Relaxed structures from a DFT study of an adlayer of C6H6 on Si-terminated C54-TiSi2(111)

They can include metastable forms and reference structures, such as a clean host or a free molecule. Learned potentials proposed many of the starting structures, and made any amorphous part.

A slab (C6H6Si64Ti32), relaxed in rev-vdW-DF2 with the first 40 atoms held:
108
Lattice="13.9682 0 0 -5.9337 13.0041 0 0 0 25" pbc="T T F"
Si 10.981 0.555 6
Si 1.509 2.181 6
Si 6.006 3.806 6
Si 10.502 5.432 6
Si 1.03 7.057 6
Si 5.526 8.683 6
Si -3.946 10.308 6
Si 0.551 11.934 6
Si 8.08 1.548 6.934
Si -1.392 3.174 6.934
Si 3.104 4.799 6.934
Si 7.601 6.425 6.934
Si -1.871 8.05 6.934
Si 2.625 9.676 6.934
Si 7.122 11.301 6.934
Si -2.35 12.927 6.934
Ti 13.449 0.798 7.256
Ti 3.977 2.423 7.256
Ti 8.473 4.049 7.256
Ti -0.999 5.674 7.256
Ti 3.498 7.3 7.256
Ti 7.994 8.925 7.256
Ti -1.478 10.551 7.256
Ti 3.019 12.176 7.256
Ti 6.051 0.165 8.19
Ti 10.548 1.791 8.19
Ti 1.076 3.416 8.19
Ti 5.572 5.042 8.19
Ti 10.068 6.667 8.19
Ti 0.597 8.293 8.19
Ti 5.093 9.918 8.19
Ti -4.379 11.544 8.19
Si 1.948 1.04 8.512
Si 6.445 2.666 8.512
Si 10.941 4.291 8.512
Si 1.469 5.917 8.512
Si 5.965 7.542 8.512
Si -3.506 9.168 8.512
Si 0.99 10.793 8.512
Si 5.486 12.419 8.512
Si 8.507 0.454 9.456
Si 13.002 2.081 9.455
Si 3.532 3.705 9.455
Si 8.028 5.331 9.456
Si -1.444 6.955 9.457
Si 3.052 8.581 9.456
Si 7.548 10.208 9.456
Si -1.925 11.832 9.457
Si 4.336 1.294 9.734
Si 8.833 2.921 9.738
Si -0.637 4.545 9.739
Si 3.856 6.171 9.737
Si 8.353 7.797 9.736
Si -1.12 9.421 9.736
Si 3.377 11.047 9.735
Si 7.874 12.674 9.738
Si 10.916 0.667 10.53
Si 1.436 2.295 10.524
Si 5.943 3.918 10.543
Si 10.437 5.541 10.546
Si 0.965 7.165 10.545
Si 5.46 8.793 10.543
Si -4.01 10.42 10.546
Si 0.484 12.043 10.543
Ti 6.816 1.527 11.132
Ti 11.314 3.151 11.136
Ti 1.842 4.776 11.134
Ti 6.339 6.405 11.135
Ti -3.133 8.03 11.133
Ti 1.362 9.655 11.133
Ti 5.858 11.281 11.138
Ti -3.614 12.912 11.138
Ti 13.371 0.939 11.908
Ti 3.899 2.563 11.894
Ti 8.389 4.189 11.901
Ti -1.084 5.813 11.9
Ti 3.412 7.437 11.902
Ti 7.91 9.063 11.902
Ti -1.563 10.688 11.901
Ti 2.93 12.313 11.899
Si 4.694 0.223 12.267
Si 9.184 1.851 12.27
Si -0.28 3.474 12.282
Si 4.215 5.098 12.266
Si 8.715 6.724 12.265
Si -0.76 8.348 12.265
Si 3.735 9.974 12.263
Si 8.236 11.597 12.256
Si 11.058 0.456 12.879
Si 1.605 2.098 12.882
Si 6.093 3.705 12.903
Si 10.592 5.329 12.907
Si 1.117 6.952 12.906
Si 5.614 8.583 12.903
Si -3.857 10.206 12.908
Si 0.636 11.832 12.903
H 11.789 2.555 15.671
H 12.578 0.195 15.759
C 13.298 1.014 15.81
C 12.855 2.339 15.769
C -0.193 3.387 15.843
H -0.539 4.422 15.806
C 0.694 0.734 15.922
H -4.893 12.703 15.948
C 1.616 1.783 15.99
C 1.171 3.11 15.953
H 1.894 3.928 16
H 2.682 1.567 16.076

A slab (C6H6Si64Ti32), relaxed in rev-vdW-DF2 with the first 40 atoms held:
108
Lattice="13.9682 0 0 -5.9337 13.0041 0 0 0 25" pbc="T T F"
Si 10.981 0.555 6
Si 1.509 2.181 6
Si 6.006 3.806 6
Si 10.502 5.432 6
Si 1.03 7.057 6
Si 5.526 8.683 6
Si -3.946 10.308 6
Si 0.551 11.934 6
Si 8.08 1.548 6.934
Si -1.392 3.174 6.934
Si 3.104 4.799 6.934
Si 7.601 6.425 6.934
Si -1.871 8.05 6.934
Si 2.625 9.676 6.934
Si 7.122 11.301 6.934
Si -2.35 12.927 6.934
Ti 13.449 0.798 7.256
Ti 3.977 2.423 7.256
Ti 8.473 4.049 7.256
Ti -0.999 5.674 7.256
Ti 3.498 7.3 7.256
Ti 7.994 8.925 7.256
Ti -1.478 10.551 7.256
Ti 3.019 12.176 7.256
Ti 6.051 0.165 8.19
Ti 10.548 1.791 8.19
Ti 1.076 3.416 8.19
Ti 5.572 5.042 8.19
Ti 10.068 6.667 8.19
Ti 0.597 8.293 8.19
Ti 5.093 9.918 8.19
Ti -4.379 11.544 8.19
Si 1.948 1.04 8.512
Si 6.445 2.666 8.512
Si 10.941 4.291 8.512
Si 1.469 5.917 8.512
Si 5.965 7.542 8.512
Si -3.506 9.168 8.512
Si 0.99 10.793 8.512
Si 5.486 12.419 8.512
Si 8.508 0.455 9.456
Si 13.004 2.079 9.457
Si 3.531 3.704 9.456
Si 8.027 5.332 9.456
Si -1.445 6.956 9.457
Si 3.052 8.581 9.456
Si 7.547 10.209 9.455
Si -1.923 11.832 9.455
Si 4.335 1.294 9.737
Si 8.832 2.921 9.736
Si -0.64 4.545 9.736
Si 3.856 6.17 9.735
Si 8.353 7.798 9.738
Si -1.119 9.421 9.735
Si 3.378 11.048 9.738
Si 7.876 12.672 9.739
Si 10.916 0.664 10.545
Si 1.444 2.289 10.545
Si 5.939 3.917 10.543
Si 10.437 5.544 10.546
Si 0.963 7.166 10.543
Si 5.461 8.794 10.531
Si -4.018 10.421 10.526
Si 0.488 12.045 10.543
Ti 6.818 1.528 11.135
Ti 11.314 3.153 11.133
Ti 1.841 4.778 11.133
Ti 6.337 6.405 11.138
Ti -3.134 8.034 11.139
Ti 1.361 9.654 11.132
Ti 5.859 11.279 11.136
Ti -3.613 12.903 11.134
Ti 13.363 0.936 11.899
Ti 3.891 2.56 11.902
Ti 8.389 4.186 11.902
Ti -1.084 5.812 11.901
Ti 3.409 7.437 11.899
Ti 7.916 9.066 11.907
Ti -1.557 10.69 11.895
Ti 2.934 12.316 11.901
Si 4.693 0.221 12.267
Si 9.194 1.847 12.265
Si -0.28 3.472 12.265
Si 4.214 5.097 12.264
Si 8.714 6.721 12.258
Si -0.761 8.35 12.267
Si 3.73 9.979 12.27
Si 8.233 11.602 12.28
Si 11.07 0.452 12.907
Si 1.596 2.075 12.906
Si 6.093 3.707 12.903
Si 10.59 5.33 12.908
Si 1.115 6.956 12.903
Si 5.604 8.583 12.879
Si -3.852 10.225 12.885
Si 0.638 11.832 12.903
H 6.306 10.82 15.652
H 7.023 8.44 15.803
C 7.767 9.238 15.838
C 7.365 10.574 15.763
C 8.316 11.596 15.819
H 8.001 12.639 15.757
C -4.298 11.281 15.945
H 9.437 7.877 16.017
C 9.122 8.921 15.965
C -3.894 9.942 16.015
H -3.552 12.078 15.979
H -2.834 9.697 16.113

A slab (C6H6Si64Ti32), relaxed in rev-vdW-DF2 with the first 40 atoms held:
108
Lattice="13.9682 0 0 -5.9337 13.0041 0 0 0 25" pbc="T T F"
Si 10.981 0.555 6
Si 1.509 2.181 6
Si 6.006 3.806 6
Si 10.502 5.432 6
Si 1.03 7.057 6
Si 5.526 8.683 6
Si -3.946 10.308 6
Si 0.551 11.934 6
Si 8.08 1.548 6.934
Si -1.392 3.174 6.934
Si 3.104 4.799 6.934
Si 7.601 6.425 6.934
Si -1.871 8.05 6.934
Si 2.625 9.676 6.934
Si 7.122 11.301 6.934
Si -2.35 12.927 6.934
Ti 13.449 0.798 7.256
Ti 3.977 2.423 7.256
Ti 8.473 4.049 7.256
Ti -0.999 5.674 7.256
Ti 3.498 7.3 7.256
Ti 7.994 8.925 7.256
Ti -1.478 10.551 7.256
Ti 3.019 12.176 7.256
Ti 6.051 0.165 8.19
Ti 10.548 1.791 8.19
Ti 1.076 3.416 8.19
Ti 5.572 5.042 8.19
Ti 10.068 6.667 8.19
Ti 0.597 8.293 8.19
Ti 5.093 9.918 8.19
Ti -4.379 11.544 8.19
Si 1.948 1.04 8.512
Si 6.445 2.666 8.512
Si 10.941 4.291 8.512
Si 1.469 5.917 8.512
Si 5.965 7.542 8.512
Si -3.506 9.168 8.512
Si 0.99 10.793 8.512
Si 5.486 12.419 8.512
Si 8.507 0.455 9.456
Si 13.002 2.079 9.457
Si 3.531 3.705 9.456
Si 8.026 5.332 9.455
Si -1.443 6.956 9.455
Si 3.053 8.582 9.456
Si 7.549 10.206 9.457
Si -1.923 11.832 9.456
Si 4.335 1.293 9.735
Si 8.832 2.921 9.737
Si -0.639 4.545 9.734
Si 3.857 6.172 9.738
Si 8.355 7.796 9.741
Si -1.119 9.422 9.737
Si 3.378 11.048 9.736
Si 7.873 12.672 9.736
Si 10.917 0.668 10.547
Si 1.442 2.29 10.543
Si 5.94 3.918 10.53
Si 10.428 5.546 10.524
Si 0.967 7.169 10.542
Si 5.462 8.792 10.545
Si -4.011 10.416 10.545
Si 0.485 12.044 10.543
Ti 6.816 1.528 11.137
Ti 11.313 3.159 11.138
Ti 1.841 4.778 11.132
Ti 6.339 6.402 11.136
Ti -3.134 8.027 11.134
Ti 1.363 9.656 11.135
Ti 5.859 11.281 11.133
Ti -3.614 12.906 11.133
Ti 13.363 0.936 11.901
Ti 3.888 2.56 11.899
Ti 8.396 4.19 11.908
Ti -1.077 5.814 11.894
Ti 3.414 7.439 11.901
Ti 7.909 9.064 11.901
Ti -1.564 10.688 11.902
Ti 2.934 12.313 11.902
Si 4.693 0.221 12.263
Si 9.195 1.844 12.253
Si -0.282 3.474 12.268
Si 4.209 5.102 12.27
Si 8.711 6.726 12.286
Si -0.761 8.349 12.266
Si 3.739 9.974 12.264
Si 8.233 11.6 12.265
Si 11.069 0.452 12.909
Si 1.594 2.079 12.903
Si 6.083 3.703 12.877
Si 10.597 5.352 12.881
Si 1.118 6.956 12.903
Si 5.615 8.58 12.907
Si -3.858 10.204 12.907
Si 0.638 11.834 12.903
H 8.185 2.989 15.734
H 6.762 5.033 15.715
C 8.646 3.977 15.798
C 7.848 5.125 15.784
H 7.81 7.285 15.838
H 10.661 3.2 15.9
C 10.035 4.095 15.894
C 8.436 6.39 15.858
C 9.823 6.51 15.95
C 10.624 5.362 15.967
H -2.259 5.455 16.044
H 10.286 7.498 15.998

A slab (C6H6Si64Ti32), relaxed in rev-vdW-DF2 with the first 40 atoms held:
108
Lattice="13.9682 0 0 -5.9337 13.0041 0 0 0 25" pbc="T T F"
Si 10.981 0.555 6
Si 1.509 2.181 6
Si 6.006 3.806 6
Si 10.502 5.432 6
Si 1.03 7.057 6
Si 5.526 8.683 6
Si -3.946 10.308 6
Si 0.551 11.934 6
Si 8.08 1.548 6.934
Si -1.392 3.174 6.934
Si 3.104 4.799 6.934
Si 7.601 6.425 6.934
Si -1.871 8.05 6.934
Si 2.625 9.676 6.934
Si 7.122 11.301 6.934
Si -2.35 12.927 6.934
Ti 13.449 0.798 7.256
Ti 3.977 2.423 7.256
Ti 8.473 4.049 7.256
Ti -0.999 5.674 7.256
Ti 3.498 7.3 7.256
Ti 7.994 8.925 7.256
Ti -1.478 10.551 7.256
Ti 3.019 12.176 7.256
Ti 6.051 0.165 8.19
Ti 10.548 1.791 8.19
Ti 1.076 3.416 8.19
Ti 5.572 5.042 8.19
Ti 10.068 6.667 8.19
Ti 0.597 8.293 8.19
Ti 5.093 9.918 8.19
Ti -4.379 11.544 8.19
Si 1.948 1.04 8.512
Si 6.445 2.666 8.512
Si 10.941 4.291 8.512
Si 1.469 5.917 8.512
Si 5.965 7.542 8.512
Si -3.506 9.168 8.512
Si 0.99 10.793 8.512
Si 5.486 12.419 8.512
Si 8.507 0.453 9.456
Si 13.003 2.081 9.457
Si 3.531 3.705 9.456
Si 8.027 5.33 9.454
Si -1.445 6.959 9.455
Si 3.053 8.581 9.457
Si 7.549 10.207 9.456
Si -1.923 11.832 9.456
Si 4.336 1.294 9.736
Si 8.83 2.918 9.733
Si -0.642 4.548 9.731
Si 3.857 6.17 9.736
Si 8.354 7.797 9.736
Si -1.118 9.422 9.738
Si 3.378 11.047 9.737
Si 7.874 12.672 9.736
Si 10.915 0.666 10.545
Si 1.446 2.291 10.547
Si 5.938 3.915 10.544
Si 10.429 5.546 10.529
Si 0.962 7.169 10.537
Si 5.462 8.793 10.543
Si -4.01 10.417 10.545
Si 0.485 12.043 10.543
Ti 6.817 1.526 11.133
Ti 11.31 3.158 11.135
Ti 1.842 4.781 11.135
Ti 6.339 6.404 11.133
Ti -3.134 8.027 11.134
Ti 1.363 9.655 11.136
Ti 5.86 11.281 11.134
Ti -3.613 12.905 11.133
Ti 13.365 0.931 11.901
Ti 3.89 2.561 11.901
Ti 8.385 4.185 11.894
Ti -1.084 5.81 11.904
Ti 3.42 7.439 11.899
Ti 7.911 9.061 11.902
Ti -1.563 10.689 11.902
Ti 2.934 12.314 11.901
Si -0.272 3.464 12.234
Si 4.694 0.222 12.265
Si 9.192 1.847 12.264
Si 4.217 5.098 12.266
Si 8.715 6.72 12.273
Si -0.763 8.35 12.273
Si 3.738 9.975 12.265
Si 8.235 11.596 12.265
Si 11.07 0.457 12.906
Si 1.597 2.068 12.909
Si 6.093 3.704 12.906
Si 10.584 5.323 12.888
Si 1.122 6.966 12.892
Si 5.616 8.583 12.904
Si -3.856 10.202 12.906
Si 0.639 11.834 12.903
H 12.367 2.487 15.555
H 0.241 4.162 15.597
C 12.142 3.544 15.711
C -0.794 4.485 15.729
H 10.009 3.227 15.849
C 10.819 3.959 15.875
C -1.083 5.839 15.918
H -0.275 6.573 15.935
C 10.529 5.316 16.062
C -2.405 6.255 16.087
H 9.494 5.639 16.19
H -2.632 7.314 16.227

A slab (C6H6Si64Ti32), relaxed in rev-vdW-DF2 with the first 40 atoms held:
108
Lattice="13.9682 0 0 -5.9337 13.0041 0 0 0 25" pbc="T T F"
Si 10.981 0.555 6
Si 1.509 2.181 6
Si 6.006 3.806 6
Si 10.502 5.432 6
Si 1.03 7.057 6
Si 5.526 8.683 6
Si -3.946 10.308 6
Si 0.551 11.934 6
Si 8.08 1.548 6.934
Si -1.392 3.174 6.934
Si 3.104 4.799 6.934
Si 7.601 6.425 6.934
Si -1.871 8.05 6.934
Si 2.625 9.676 6.934
Si 7.122 11.301 6.934
Si -2.35 12.927 6.934
Ti 13.449 0.798 7.256
Ti 3.977 2.423 7.256
Ti 8.473 4.049 7.256
Ti -0.999 5.674 7.256
Ti 3.498 7.3 7.256
Ti 7.994 8.925 7.256
Ti -1.478 10.551 7.256
Ti 3.019 12.176 7.256
Ti 6.051 0.165 8.19
Ti 10.548 1.791 8.19
Ti 1.076 3.416 8.19
Ti 5.572 5.042 8.19
Ti 10.068 6.667 8.19
Ti 0.597 8.293 8.19
Ti 5.093 9.918 8.19
Ti -4.379 11.544 8.19
Si 1.948 1.04 8.512
Si 6.445 2.666 8.512
Si 10.941 4.291 8.512
Si 1.469 5.917 8.512
Si 5.965 7.542 8.512
Si -3.506 9.168 8.512
Si 0.99 10.793 8.512
Si 5.486 12.419 8.512
Si 8.505 0.456 9.455
Si 13.004 2.079 9.455
Si 3.532 3.706 9.456
Si 8.028 5.33 9.457
Si -1.444 6.955 9.456
Si 3.052 8.583 9.456
Si 7.547 10.207 9.457
Si -1.924 11.832 9.456
Si 4.336 1.295 9.738
Si 8.834 2.919 9.739
Si -0.64 4.545 9.737
Si 3.857 6.172 9.736
Si 8.352 7.796 9.736
Si -1.12 9.421 9.735
Si 3.377 11.049 9.738
Si 7.874 12.672 9.734
Si 10.907 0.67 10.523
Si 1.446 2.292 10.542
Si 5.941 3.916 10.545
Si 10.436 5.54 10.545
Si 0.964 7.168 10.543
Si 5.462 8.795 10.547
Si -4.013 10.417 10.543
Si 0.486 12.046 10.531
Ti 6.818 1.526 11.136
Ti 11.314 3.15 11.134
Ti 1.842 4.78 11.135
Ti 6.338 6.405 11.133
Ti -3.135 8.029 11.133
Ti 1.362 9.656 11.137
Ti 5.858 11.287 11.139
Ti -3.614 12.906 11.132
Ti 13.371 0.937 11.893
Ti 3.893 2.563 11.901
Ti 8.388 4.188 11.9
Ti -1.085 5.811 11.902
Ti 3.414 7.437 11.902
Ti 7.908 9.063 11.901
Ti -1.567 10.688 11.899
Ti 2.941 12.318 11.909
Si 4.689 0.225 12.27
Si 9.191 1.849 12.283
Si -0.282 3.473 12.267
Si 4.218 5.098 12.265
Si 8.712 6.723 12.265
Si -0.761 8.348 12.263
Si 3.74 9.972 12.255
Si 8.232 11.601 12.267
Si 11.077 0.476 12.88
Si 1.597 2.08 12.903
Si 6.095 3.703 12.906
Si 10.589 5.326 12.906
Si 1.117 6.958 12.903
Si 5.615 8.58 12.909
Si -3.861 10.207 12.903
Si 0.628 11.831 12.879
H 7.234 0.54 15.66
H 2.487 11.355 15.739
C 8.321 0.511 15.753
C 9.046 1.704 15.822
H 8.524 2.663 15.783
C 3.053 12.287 15.794
C 10.437 1.669 15.933
H 4.967 11.292 15.935
C 4.445 12.25 15.909
C 11.105 0.44 15.974
H 11.006 2.6 15.975
H 12.192 0.413 16.063

A slab (C12H12Si64Ti32), relaxed in rev-vdW-DF2 with the first 40 atoms held:
120
Lattice="13.9682 0 0 -5.9337 13.0041 0 0 0 25" pbc="T T F"
Si 10.981 0.555 6
Si 1.509 2.181 6
Si 6.006 3.806 6
Si 10.502 5.432 6
Si 1.03 7.057 6
Si 5.526 8.683 6
Si -3.946 10.308 6
Si 0.551 11.934 6
Si 8.08 1.548 6.934
Si -1.392 3.174 6.934
Si 3.104 4.799 6.934
Si 7.601 6.425 6.934
Si -1.871 8.05 6.934
Si 2.625 9.676 6.934
Si 7.122 11.301 6.934
Si -2.35 12.927 6.934
Ti 13.449 0.798 7.256
Ti 3.977 2.423 7.256
Ti 8.473 4.049 7.256
Ti -0.999 5.674 7.256
Ti 3.498 7.3 7.256
Ti 7.994 8.925 7.256
Ti -1.478 10.551 7.256
Ti 3.019 12.176 7.256
Ti 6.051 0.165 8.19
Ti 10.548 1.791 8.19
Ti 1.076 3.416 8.19
Ti 5.572 5.042 8.19
Ti 10.068 6.667 8.19
Ti 0.597 8.293 8.19
Ti 5.093 9.918 8.19
Ti -4.379 11.544 8.19
Si 1.948 1.04 8.512
Si 6.445 2.666 8.512
Si 10.941 4.291 8.512
Si 1.469 5.917 8.512
Si 5.965 7.542 8.512
Si -3.506 9.168 8.512
Si 0.99 10.793 8.512
Si 5.486 12.419 8.512
Si 8.505 0.455 9.456
Si 13.004 2.08 9.456
Si 3.531 3.706 9.457
Si 8.028 5.33 9.457
Si -1.445 6.957 9.456
Si 3.053 8.582 9.456
Si 7.548 10.208 9.457
Si -1.923 11.833 9.456
Si 4.336 1.295 9.738
Si 8.833 2.918 9.738
Si -0.64 4.546 9.74
Si 3.858 6.171 9.736
Si 8.353 7.797 9.738
Si -1.118 9.421 9.737
Si 3.377 11.048 9.739
Si 7.874 12.673 9.735
Si 10.909 0.669 10.526
Si 1.447 2.294 10.546
Si 5.94 3.915 10.546
Si 10.437 5.541 10.537
Si 0.959 7.171 10.527
Si 5.464 8.796 10.546
Si -4.011 10.417 10.545
Si 0.485 12.043 10.535
Ti 6.817 1.526 11.135
Ti 11.313 3.151 11.137
Ti 1.841 4.784 11.141
Ti 6.338 6.404 11.132
Ti -3.134 8.029 11.134
Ti 1.362 9.654 11.137
Ti 5.858 11.286 11.14
Ti -3.613 12.907 11.132
Ti 13.37 0.938 11.896
Ti 3.892 2.564 11.902
Ti 8.385 4.187 11.898
Ti -1.079 5.815 11.908
Ti 3.419 7.44 11.896
Ti 7.909 9.065 11.902
Ti -1.567 10.691 11.896
Ti 2.939 12.317 11.907
Si 4.688 0.226 12.273
Si 9.19 1.849 12.276
Si -0.282 3.473 12.265
Si 4.217 5.101 12.268
Si 8.707 6.727 12.272
Si -0.762 8.352 12.274
Si 3.735 9.974 12.264
Si 8.233 11.602 12.268
Si 11.074 0.473 12.883
Si 1.597 2.081 12.909
Si 6.093 3.705 12.907
Si 10.582 5.325 12.888
Si 1.122 6.979 12.885
Si 5.614 8.583 12.909
Si -3.858 10.206 12.906
Si 0.63 11.832 12.886
H 7.315 1.355 15.649
H -2.796 7.488 15.594
H -1.339 9.502 15.63
H 9.157 3.028 15.715
C -1.718 7.378 15.735
C 8.348 1.024 15.777
C 9.382 1.963 15.811
C -0.899 8.51 15.752
H -1.798 5.223 15.866
C -1.157 6.107 15.883
C 0.48 8.37 15.914
H 1.123 9.255 15.912
H 1.893 11.934 15.871
C 2.703 12.666 15.893
C 10.705 1.537 15.954
H 11.517 2.268 15.968
C 0.222 5.965 16.047
C 4.025 12.239 16.035
C 10.995 0.172 16.064
C 1.043 7.098 16.058
H 4.251 11.173 16.116
H 0.662 4.971 16.152
H 2.122 6.989 16.181
H 6.096 12.844 16.17

A slab (C12H12Si64Ti32), relaxed in rev-vdW-DF2 with the first 40 atoms held:
120
Lattice="13.9682 0 0 -5.9337 13.0041 0 0 0 25" pbc="T T F"
Si 10.981 0.555 6
Si 1.509 2.181 6
Si 6.006 3.806 6
Si 10.502 5.432 6
Si 1.03 7.057 6
Si 5.526 8.683 6
Si -3.946 10.308 6
Si 0.551 11.934 6
Si 8.08 1.548 6.934
Si -1.392 3.174 6.934
Si 3.104 4.799 6.934
Si 7.601 6.425 6.934
Si -1.871 8.05 6.934
Si 2.625 9.676 6.934
Si 7.122 11.301 6.934
Si -2.35 12.927 6.934
Ti 13.449 0.798 7.256
Ti 3.977 2.423 7.256
Ti 8.473 4.049 7.256
Ti -0.999 5.674 7.256
Ti 3.498 7.3 7.256
Ti 7.994 8.925 7.256
Ti -1.478 10.551 7.256
Ti 3.019 12.176 7.256
Ti 6.051 0.165 8.19
Ti 10.548 1.791 8.19
Ti 1.076 3.416 8.19
Ti 5.572 5.042 8.19
Ti 10.068 6.667 8.19
Ti 0.597 8.293 8.19
Ti 5.093 9.918 8.19
Ti -4.379 11.544 8.19
Si 1.948 1.04 8.512
Si 6.445 2.666 8.512
Si 10.941 4.291 8.512
Si 1.469 5.917 8.512
Si 5.965 7.542 8.512
Si -3.506 9.168 8.512
Si 0.99 10.793 8.512
Si 5.486 12.419 8.512
Si 8.506 0.455 9.457
Si 13.001 2.082 9.457
Si 3.532 3.704 9.455
Si 8.028 5.332 9.456
Si -1.444 6.955 9.456
Si 3.052 8.581 9.457
Si 7.548 10.209 9.456
Si -1.925 11.831 9.457
Si 4.336 1.293 9.734
Si 8.833 2.921 9.741
Si -0.637 4.544 9.739
Si 3.856 6.171 9.738
Si 8.354 7.797 9.735
Si -1.12 9.421 9.737
Si 3.376 11.047 9.736
Si 7.874 12.674 9.738
Si 10.915 0.668 10.533
Si 1.438 2.293 10.525
Si 5.943 3.918 10.536
Si 10.435 5.541 10.537
Si 0.965 7.166 10.546
Si 5.46 8.793 10.543
Si -4.011 10.418 10.548
Si 0.484 12.043 10.543
Ti 6.815 1.527 11.134
Ti 11.313 3.154 11.142
Ti 1.842 4.775 11.134
Ti 6.338 6.405 11.134
Ti -3.134 8.028 11.134
Ti 1.361 9.655 11.134
Ti 5.858 11.281 11.137
Ti -3.614 12.91 11.137
Ti 13.371 0.938 11.907
Ti 3.896 2.562 11.893
Ti 8.393 4.191 11.906
Ti -1.082 5.813 11.897
Ti 3.412 7.438 11.903
Ti 7.908 9.065 11.897
Ti -1.564 10.688 11.903
Ti 2.93 12.314 11.9
Si 4.692 0.222 12.267
Si 9.183 1.851 12.272
Si -0.28 3.476 12.277
Si 4.211 5.101 12.272
Si 8.713 6.724 12.267
Si -0.762 8.348 12.269
Si 3.734 9.975 12.265
Si 8.233 11.598 12.26
Si 11.06 0.457 12.883
Si 1.603 2.095 12.882
Si 6.088 3.703 12.89
Si 10.592 5.346 12.901
Si 1.116 6.951 12.908
Si 5.613 8.585 12.903
Si -3.858 10.205 12.911
Si 0.636 11.834 12.904
H 8.067 8.071 15.438
H 6.526 6.119 15.491
H 11.948 3.056 15.608
H -0.074 4.605 15.729
C 7.587 5.982 15.713
C 8.453 7.078 15.679
H 12.294 0.6 15.812
C -1.014 2.658 15.755
C 0.077 3.526 15.817
C 13.15 1.277 15.854
C 9.814 6.903 15.943
H -3.475 7.758 15.901
C 0.471 0.762 16.004
C 1.368 3.012 15.968
H 2.225 3.689 16.005
H 7.405 3.854 16.047
C 8.08 4.712 16.019
C 1.565 1.629 16.058
H -5.308 12.687 16.068
H 2.575 1.228 16.167
C 10.307 5.632 16.25
C 9.439 4.537 16.293
H 9.819 3.544 16.541
H 11.369 5.497 16.465

A slab (C12H12Si64Ti32), relaxed in rev-vdW-DF2 with the first 40 atoms held:
120
Lattice="13.9682 0 0 -5.9337 13.0041 0 0 0 25" pbc="T T F"
Si 10.981 0.555 6
Si 1.509 2.181 6
Si 6.006 3.806 6
Si 10.502 5.432 6
Si 1.03 7.057 6
Si 5.526 8.683 6
Si -3.946 10.308 6
Si 0.551 11.934 6
Si 8.08 1.548 6.934
Si -1.392 3.174 6.934
Si 3.104 4.799 6.934
Si 7.601 6.425 6.934
Si -1.871 8.05 6.934
Si 2.625 9.676 6.934
Si 7.122 11.301 6.934
Si -2.35 12.927 6.934
Ti 13.449 0.798 7.256
Ti 3.977 2.423 7.256
Ti 8.473 4.049 7.256
Ti -0.999 5.674 7.256
Ti 3.498 7.3 7.256
Ti 7.994 8.925 7.256
Ti -1.478 10.551 7.256
Ti 3.019 12.176 7.256
Ti 6.051 0.165 8.19
Ti 10.548 1.791 8.19
Ti 1.076 3.416 8.19
Ti 5.572 5.042 8.19
Ti 10.068 6.667 8.19
Ti 0.597 8.293 8.19
Ti 5.093 9.918 8.19
Ti -4.379 11.544 8.19
Si 1.948 1.04 8.512
Si 6.445 2.666 8.512
Si 10.941 4.291 8.512
Si 1.469 5.917 8.512
Si 5.965 7.542 8.512
Si -3.506 9.168 8.512
Si 0.99 10.793 8.512
Si 5.486 12.419 8.512
Si 8.507 0.453 9.457
Si 13.003 2.08 9.456
Si 3.531 3.704 9.457
Si 8.027 5.332 9.457
Si -1.447 6.958 9.455
Si 3.053 8.582 9.453
Si 7.548 10.21 9.456
Si -1.922 11.831 9.457
Si 4.335 1.294 9.737
Si 8.831 2.919 9.736
Si -0.64 4.546 9.738
Si 3.855 6.169 9.732
Si 8.352 7.8 9.734
Si -1.116 9.421 9.739
Si 3.378 11.049 9.738
Si 7.874 12.674 9.739
Si 10.916 0.664 10.546
Si 1.444 2.292 10.547
Si 5.938 3.917 10.546
Si 10.44 5.544 10.538
Si 0.956 7.17 10.526
Si 5.456 8.798 10.526
Si -4.011 10.419 10.54
Si 0.487 12.042 10.547
Ti 6.818 1.528 11.134
Ti 11.313 3.152 11.136
Ti 1.841 4.783 11.137
Ti 6.334 6.409 11.134
Ti -3.132 8.031 11.139
Ti 1.363 9.652 11.133
Ti 5.859 11.279 11.136
Ti -3.612 12.906 11.135
Ti 13.364 0.936 11.904
Ti 3.892 2.562 11.902
Ti 8.386 4.181 11.9
Ti -1.079 5.815 11.908
Ti 3.415 7.438 11.887
Ti 7.911 9.064 11.908
Ti -1.555 10.691 11.899
Ti 2.935 12.312 11.904
Si 8.715 6.718 12.239
Si 4.697 0.222 12.265
Si 9.192 1.844 12.266
Si -0.279 3.47 12.257
Si 4.213 5.101 12.267
Si -0.759 8.352 12.284
Si 3.732 9.974 12.278
Si 8.231 11.602 12.273
Si 11.071 0.45 12.908
Si 1.599 2.08 12.909
Si 6.092 3.71 12.909
Si 10.582 5.319 12.891
Si 1.125 6.974 12.882
Si 5.604 8.579 12.883
Si -3.85 10.222 12.896
Si 0.641 11.83 12.909
H 7.958 6.147 15.591
H 9.271 8.265 15.57
C 7.455 7.105 15.743
C 8.19 8.293 15.729
H -1.475 4.714 15.792
H -2.633 6.914 15.762
C -1.545 6.874 15.842
C -0.895 5.637 15.858
H 5.495 6.218 15.925
C 6.072 7.145 15.93
C -0.805 8.057 15.918
H -1.313 9.024 15.894
C 7.547 9.52 15.911
H 8.123 10.448 15.891
H 1.006 4.614 15.96
C 0.497 5.58 15.956
C 1.238 6.763 16.028
C 0.587 8.002 16.011
H 2.328 6.718 16.099
C 5.427 8.373 16.108
H 1.169 8.926 16.056
C 6.164 9.56 16.104
H 4.344 8.406 16.25
H 5.658 10.519 16.235
